Relaxed point defects in Y4Ga2O9 (P21/c)

Each is one defect in a periodic cell, named by the atoms that it adds and removes. Nearby atoms may have rearranged, and its site needn't be the most stable one. Unless it was free, the lattice is the bulk crystal's, which may come from another functional.

F in place of one O atom (FGa16O71Y32, charge -1), relaxed in HSE06:
120
Lattice="-3.8695 0 -10.7663 7.3795 -10.5874 0.0032 -7.3795 -10.5874 -0.0032" pbc="T T T"
O -4.466 -13.413 -10.51
O -4.408 -2.835 -10.517
O -8.671 -13.376 -10.282
O -1.319 -13.428 -10.282
Y -6.609 -11.922 -10.129
Y 0.745 -11.894 -10.112
Y -2.975 -11.867 -9.882
Y -2.966 -1.26 -9.88
O -1.062 -10.655 -9.622
O -8.413 -10.608 -9.623
O -4.82 -10.524 -9.644
O 2.567 -10.495 -9.64
F -8.488 -7.857 -9.555
Ga 0.448 -7.076 -9.582
Ga -5.854 -7.043 -9.564
O -1.224 -7.846 -9.518
Ga -2.854 -17.679 -9.431
Ga -3.213 -7.11 -9.437
O -6.674 -15.939 -9.053
O -2.854 -15.926 -9.132
O -2.752 -5.348 -9.035
O -6.66 -5.461 -8.769
Y -4.725 -14.786 -8.619
Y -4.679 -4.249 -8.63
Y -1.056 -14.708 -8.409
Y -1.101 -4.091 -8.401
O -6.371 -13.279 -8.318
O 1.004 -13.302 -8.349
O -3.227 -13.296 -8.075
O -6.434 -8.137 -8.094
O 1.077 -7.994 -8.103
O -3.228 -2.681 -8.069
O -3.082 -18.593 -7.873
Y -1.075 -9.318 -7.777
O -3.096 -8.055 -7.76
Y -8.349 -9.374 -7.727
Y -4.797 -9.506 -7.519
Y 2.579 -9.502 -7.545
O -2.839 -10.671 -7.087
O 0.727 -10.651 -7.093
O 4.542 -10.639 -7.073
O -6.66 -10.664 -7
Ga 0.653 -12.421 -6.759
Ga -6.739 -12.435 -6.721
O -1.024 -13.2 -6.617
Ga -2.702 -12.399 -6.566
O -1.044 -2.6 -6.594
O -1.134 -15.949 -6.529
O -4.677 -15.799 -6.524
O -1.043 -5.362 -6.517
O -4.648 -5.204 -6.511
Ga -2.719 -1.787 -6.548
Y -6.558 -6.536 -6.438
Y 0.86 -6.565 -6.289
Y -2.876 -6.603 -6.075
Y -2.892 -17.229 -6.024
O -0.824 -18.67 -5.878
O -0.756 -8.122 -5.869
O -5.113 -8.096 -5.672
O 2.381 -8.103 -5.678
O -6.219 -13.094 -5.111
O 1.173 -13.067 -5.137
O -3.067 -13.075 -4.905
O -3.069 -2.478 -4.891
Y -0.986 -14.556 -4.744
Y -0.982 -3.963 -4.726
Y -4.725 -14.625 -4.477
Y 2.659 -14.625 -4.493
O 0.795 -15.951 -4.273
Ga -1.145 -19.378 -4.226
O -2.823 -18.587 -4.168
O -2.802 -15.817 -4.217
Ga -1.183 -8.79 -4.234
O -2.859 -7.993 -4.226
O 0.824 -5.388 -4.249
O -2.784 -5.218 -4.216
Ga -4.541 -8.751 -4.084
Ga 2.881 -8.775 -4.06
O 2.774 -10.543 -3.756
O -8.421 -10.528 -3.712
O -4.606 -10.525 -3.744
O -1.052 -10.509 -3.653
Y -6.476 -11.665 -3.238
Y 0.908 -11.677 -3.246
Y -2.868 -11.811 -3.037
Y 4.517 -11.801 -3.013
O -0.758 -13.176 -2.942
O -0.762 -2.58 -2.927
O -0.661 -18.48 -2.691
O -4.966 -13.162 -2.684
O 2.422 -13.158 -2.688
O -0.71 -7.859 -2.719
O -4.862 -7.878 -2.483
O 2.533 -7.866 -2.501
Y -2.775 -17.112 -2.365
Y -2.769 -6.536 -2.358
Y 0.852 -16.961 -2.211
Y 0.854 -6.403 -2.159
O 2.783 -15.801 -1.762
O -1.013 -15.835 -1.679
O -1.024 -5.25 -1.659
O 2.796 -5.215 -1.733
Ga -1.107 -14.064 -1.36
Ga -1.103 -3.474 -1.348
Ga -4.467 -14.081 -1.169
Ga 2.913 -14.085 -1.18
O -2.784 -13.292 -1.232
O 4.597 -13.29 -1.195
O -6.444 -10.661 -1.153
O 0.921 -10.705 -1.156
O -2.841 -10.53 -1.182
O 4.559 -10.501 -1.168
Y -0.915 -19.901 -0.885
Y -0.902 -9.328 -0.934
Y -4.586 -9.215 -0.67
Y 2.674 -9.171 -0.611
O -2.627 -7.806 -0.468
O 4.781 -7.757 -0.465
O 0.728 -7.879 -0.415
O 0.655 -18.374 -0.28
